Relaxed structures: Fd-3m Si(110) on P4mm BaTiO3(100)

3 cells of Si(110) on 4 of BaTiO3(100), with [1-10] along [010]; the film is strained by +3.5% and −0.9% in the plane and −0.3% along its normal. The learned potential PET-MAD placed the film on the substrate, for up to three pairs of terminations. DFT then relaxed up to 6 Å on each side of the interface, with the rest of the substrate held and the rest of the film rigid, and the same atoms of each slab alone.

The strained slab of Fd-3m Si(110) alone (H6Si72), relaxed in r2SCAN+rVV10:
78
Lattice="3.9762 0 0 0 16.1516 0 0 0 35.84" pbc="T T F"
Si 2.046 2.203 6.707
Si 2.046 7.587 6.707
Si 2.046 12.971 6.707
Si 0.057 1.112 7.366
Si 0.057 6.496 7.365
Si 0.057 11.879 7.366
Si 2.046 3.413 8.746
Si 2.046 8.796 8.746
Si 2.046 14.181 8.746
Si 0.058 4.701 8.799
Si 0.058 10.085 8.799
Si 0.058 15.469 8.799
Si 0.059 0.752 10.705
Si 2.047 2.076 10.688
Si 0.059 6.136 10.705
Si 2.047 7.46 10.688
Si 0.059 11.52 10.705
Si 2.047 12.844 10.688
Si 2.047 3.433 12.618
Si 0.059 4.753 12.619
Si 2.047 8.817 12.618
Si 0.059 10.137 12.619
Si 2.047 14.201 12.618
Si 0.059 15.52 12.619
Si 0.059 0.741 14.533
Si 2.047 2.061 14.534
Si 0.059 6.125 14.533
Si 2.047 7.445 14.534
Si 0.059 11.509 14.533
Si 2.047 12.828 14.534
Si 2.047 3.433 16.448
Si 0.059 4.753 16.449
Si 2.047 8.817 16.448
Si 0.059 10.137 16.449
Si 2.047 14.201 16.448
Si 0.059 15.52 16.449
Si 0.059 0.741 18.363
Si 2.047 2.061 18.364
Si 0.059 6.125 18.363
Si 2.047 7.445 18.364
Si 0.059 11.509 18.363
Si 2.047 12.828 18.364
Si 2.047 3.433 20.278
Si 0.059 4.753 20.279
Si 2.047 8.817 20.278
Si 0.059 10.137 20.279
Si 2.047 14.201 20.278
Si 0.059 15.52 20.279
Si 0.059 0.741 22.193
Si 2.047 2.061 22.194
Si 0.059 6.125 22.193
Si 2.047 7.445 22.194
Si 0.059 11.509 22.193
Si 2.047 12.828 22.194
Si 2.05 3.438 24.101
Si 0.063 4.754 24.102
Si 2.05 8.822 24.101
Si 0.063 10.138 24.102
Si 2.05 14.206 24.101
Si 0.063 15.521 24.102
Si 0.064 0.751 26.007
Si 2.053 2.064 26.01
Si 0.064 6.135 26.007
Si 2.053 7.448 26.01
Si 0.064 11.519 26.007
Si 2.053 12.832 26.01
Si 2.056 3.455 27.9
Si 0.069 4.747 27.899
Si 2.056 8.839 27.9
Si 0.069 10.131 27.899
Si 2.056 14.223 27.9
Si 0.069 15.515 27.899
H 0.07 0.227 29.12
H 2.06 2.591 29.121
H 0.07 5.611 29.12
H 2.06 7.975 29.121
H 0.07 10.995 29.12
H 2.06 13.359 29.121

The interface (Ba20H6O60Si72Ti20), relaxed in r2SCAN+rVV10:
178
Lattice="3.9762 0 0 0 16.1516 0 0 0 57.6" pbc="T T F"
O 0.096 1.929 7.069
O 2.035 3.887 7.09
O 0.096 5.967 7.069
O 2.035 7.925 7.09
O 0.096 10.005 7.069
O 2.035 11.963 7.09
O 0.096 14.043 7.069
O 2.035 16.001 7.09
Ti 1.912 2.096 7.201
Ti 1.912 6.134 7.201
Ti 1.912 10.172 7.201
Ti 1.912 14.21 7.201
Ba 3.957 0.009 9.001
Ba 3.957 4.047 9.001
Ba 3.957 8.084 9.001
Ba 3.957 12.122 9.001
O 2.011 1.966 9.081
O 2.011 6.004 9.081
O 2.011 10.042 9.081
O 2.011 14.08 9.081
O 0.048 1.962 11.069
Ti 1.919 2.101 11.086
O 2.007 3.935 11.071
O 0.048 6 11.069
Ti 1.919 6.139 11.086
O 2.007 7.973 11.071
O 0.048 10.038 11.069
Ti 1.919 10.177 11.086
O 2.007 12.011 11.071
O 0.048 14.076 11.069
Ti 1.919 14.215 11.086
O 2.007 16.049 11.071
Ba 0 0.013 13.054
O 1.988 1.974 13.054
Ba 0 4.051 13.054
O 1.988 6.012 13.054
Ba 0 8.088 13.054
O 1.988 10.05 13.054
Ba 0 12.126 13.054
O 1.988 14.088 13.054
O 0 1.974 15.042
Ti 1.988 2.087 15.042
O 1.988 3.953 15.042
O 0 6.012 15.042
Ti 1.988 6.125 15.042
O 1.988 7.991 15.042
O 0 10.05 15.042
Ti 1.988 10.163 15.042
O 1.988 12.029 15.042
O 0 14.088 15.042
Ti 1.988 14.201 15.042
O 1.988 16.067 15.042
Ba 0 0.013 17.03
O 1.988 1.974 17.03
Ba 0 4.051 17.03
O 1.988 6.012 17.03
Ba 0 8.088 17.03
O 1.988 10.05 17.03
Ba 0 12.126 17.03
O 1.988 14.088 17.03
O 0 1.974 19.019
Ti 1.988 2.087 19.019
O 1.988 3.953 19.019
O 0 6.012 19.019
Ti 1.988 6.125 19.019
O 1.988 7.991 19.019
O 0 10.05 19.019
Ti 1.988 10.163 19.019
O 1.988 12.029 19.019
O 0 14.088 19.019
Ti 1.988 14.201 19.019
O 1.988 16.067 19.019
Ba 0.002 -0.001 21
O 1.988 1.966 20.976
Ba 0.001 4.038 20.99
O 1.99 6.004 20.964
Ba 0.001 8.086 20.984
O 1.987 10.054 20.967
Ba 0.003 12.126 20.999
O 1.986 14.085 20.978
O 3.973 1.967 23.017
O 1.988 3.958 23.01
O 0.004 6.019 22.985
Ti 1.983 6.111 23.03
O 1.988 8.007 22.991
Ti 2.001 10.146 23.044
O 3.972 10.059 22.999
O 1.987 12.053 23.035
O 3.967 14.092 23.035
O 1.986 16.079 23.028
Ti 1.996 2.054 23.055
Ti 2.006 14.164 23.073
Ba 0.007 0.011 24.93
O 1.988 1.957 24.934
Ba 3.975 4.064 24.887
O 1.992 6.022 24.896
Ba 0.001 8.072 24.901
O 1.989 10.02 24.895
O 1.982 14.106 24.946
Ba 0.014 12.077 24.982
Si 2.089 13.089 27.984
Si 0.2 9.617 28.101
Si 0.176 4.009 28.364
Si 0.094 14.143 28.734
Si 2.188 8.522 28.788
Si 2.163 2.903 28.883
Si 2.144 1.059 30.229
Si 0.174 5.413 30.241
Si 2.164 6.706 30.233
Si 0.186 10.717 30.199
Si 2.182 12.069 30.172
Si 0.152 15.933 30.231
Si 2.157 2.611 32.103
Si 0.171 3.963 32.113
Si 0.179 9.362 32.135
Si 2.162 13.349 32.15
Si 2.167 8.043 32.183
Si 0.172 14.652 32.202
Si 2.165 1.239 34.071
Si 0.176 5.303 34.07
Si 2.165 6.623 34.071
Si 0.176 10.687 34.07
Si 2.165 12.007 34.071
Si 0.176 16.071 34.07
Si 2.164 2.611 35.985
Si 0.177 3.931 35.986
Si 2.164 7.995 35.985
Si 0.177 9.315 35.986
Si 2.164 13.379 35.985
Si 0.177 14.698 35.986
Si 2.165 1.239 37.901
Si 0.176 5.303 37.9
Si 2.165 6.623 37.901
Si 0.176 10.687 37.9
Si 2.165 12.007 37.901
Si 0.176 16.071 37.9
Si 2.164 2.611 39.815
Si 0.177 3.931 39.816
Si 2.164 7.995 39.815
Si 0.177 9.315 39.816
Si 2.164 13.379 39.815
Si 0.177 14.698 39.816
Si 2.165 1.239 41.731
Si 0.176 5.303 41.731
Si 2.165 6.623 41.731
Si 0.176 10.687 41.731
Si 2.165 12.007 41.731
Si 0.176 16.071 41.731
Si 2.164 2.611 43.646
Si 0.177 3.931 43.647
Si 2.164 7.995 43.646
Si 0.177 9.315 43.647
Si 2.164 13.379 43.646
Si 0.177 14.698 43.647
Si 2.168 1.24 45.554
Si 0.179 5.308 45.553
Si 2.168 6.624 45.554
Si 0.179 10.692 45.553
Si 2.168 12.008 45.554
Si 0.179 16.076 45.553
Si 2.17 2.621 47.46
Si 0.183 3.934 47.462
Si 2.17 8.005 47.46
Si 0.183 9.318 47.462
Si 2.17 13.389 47.46
Si 0.183 14.701 47.462
Si 2.175 1.234 49.352
Si 0.185 5.325 49.353
Si 2.175 6.617 49.352
Si 0.185 10.709 49.353
Si 2.175 12.001 49.352
Si 0.185 16.093 49.353
H 2.175 2.097 50.572
H 0.19 4.461 50.573
H 2.175 7.481 50.572
H 0.19 9.845 50.573
H 2.175 12.865 50.572
H 0.19 15.229 50.573
